Relaxed structures: Pnma GeS(100) on P63mc MgTe(10-10)

2 cells of GeS(100) on 1 of MgTe(10-10), with [001] along [1-210]; the film is strained by +3.3% and +3.2% in the plane and −1.5% along its normal. The learned potential PET-MAD placed the film on the substrate, for up to three pairs of terminations. DFT then relaxed up to 6 Å on each side of the interface, with the rest of the substrate held and the rest of the film rigid, and the same atoms of each slab alone.

The interface (20 Ge, 10 Mg, 20 S and 10 Te atoms), relaxed in r2SCAN+rVV10:
60
Lattice="4.5544 0 0 0 7.4361 0 0 0 57.6" pbc="T T F"
Te 4.552 4.424 7.105
Mg 0.001 6.939 7.965
Mg 2.276 3.749 8.528
Te 2.28 0.881 8.662
Te 2.277 4.636 11.232
Mg 2.276 7.42 11.324
Te 0 0.947 12.578
Mg 0 3.738 12.578
Mg 0 0.02 15.207
Te 0 4.665 15.207
Te 2.277 0.947 16.522
Mg 2.277 3.738 16.522
Mg 2.277 0.02 19.151
Te 2.277 4.665 19.151
Te 4.549 0.991 20.376
Mg 0.004 3.777 20.516
Mg 4.542 0.1 22.981
Te 0.089 4.731 23.202
Te 2.254 0.981 24.22
Mg 2.386 3.689 24.41
Ge 0.612 1.763 26.917
Ge 0.526 5.731 27.048
S 2.114 3.792 27.083
S 2.195 0.005 27.509
S 4.444 1.919 29.338
S 4.457 5.57 29.363
Ge 2.87 3.725 29.527
Ge 2.909 0.043 29.789
Ge 1.679 1.893 32.251
Ge 1.679 5.611 32.251
S 0.098 0.035 32.56
S 0.098 3.753 32.56
S 2.377 1.909 34.572
S 2.377 5.627 34.572
Ge 3.955 0.045 34.885
Ge 3.955 3.763 34.885
Ge 0.615 1.937 37.433
Ge 0.615 5.655 37.433
S 2.192 0.074 37.746
S 2.192 3.792 37.746
S 4.468 1.935 39.755
S 4.468 5.653 39.755
Ge 2.894 0.078 40.066
Ge 2.894 3.796 40.066
Ge 1.679 1.893 42.609
Ge 1.679 5.611 42.609
S 0.098 0.035 42.918
S 0.098 3.753 42.918
S 2.377 1.909 44.93
S 2.377 5.627 44.93
Ge 3.955 0.045 45.243
Ge 3.955 3.763 45.243
Ge 0.536 1.912 47.868
Ge 0.536 5.63 47.868
S 2.113 0.05 48.181
S 2.113 3.769 48.181
S 4.374 1.91 50.164
S 4.374 5.628 50.164
Ge 2.795 0.049 50.482
Ge 2.795 3.767 50.482

The strained slab of Pnma GeS(100) alone (20 Ge and 20 S atoms), relaxed in r2SCAN+rVV10:
40
Lattice="4.5544 0 0 0 7.4361 0 0 0 38.4" pbc="T T F"
Ge 0.594 1.891 7.487
Ge 0.593 5.609 7.487
S 2.178 0.032 7.775
S 2.178 3.751 7.774
S 4.472 1.891 9.789
S 4.471 5.61 9.788
Ge 2.886 0.032 10.086
Ge 2.887 3.75 10.086
Ge 1.735 1.887 12.703
Ge 1.735 5.605 12.703
S 0.153 0.029 13.012
S 0.153 3.747 13.012
S 2.432 1.903 15.024
S 2.432 5.621 15.024
Ge 4.01 0.039 15.337
Ge 4.01 3.757 15.337
Ge 0.67 1.931 17.885
Ge 0.67 5.649 17.885
S 2.247 0.068 18.198
S 2.247 3.786 18.198
S 4.524 1.929 20.207
S 4.524 5.648 20.207
Ge 2.949 0.072 20.518
Ge 2.949 3.79 20.518
Ge 1.735 1.887 23.061
Ge 1.735 5.605 23.061
S 0.153 0.029 23.37
S 0.153 3.747 23.37
S 2.432 1.903 25.382
S 2.432 5.621 25.382
Ge 4.01 0.039 25.695
Ge 4.01 3.757 25.695
Ge 0.592 1.906 28.32
Ge 0.592 5.625 28.32
S 2.168 0.045 28.633
S 2.168 3.763 28.633
S 4.429 1.904 30.616
S 4.429 5.622 30.616
Ge 2.85 0.043 30.934
Ge 2.85 3.761 30.934
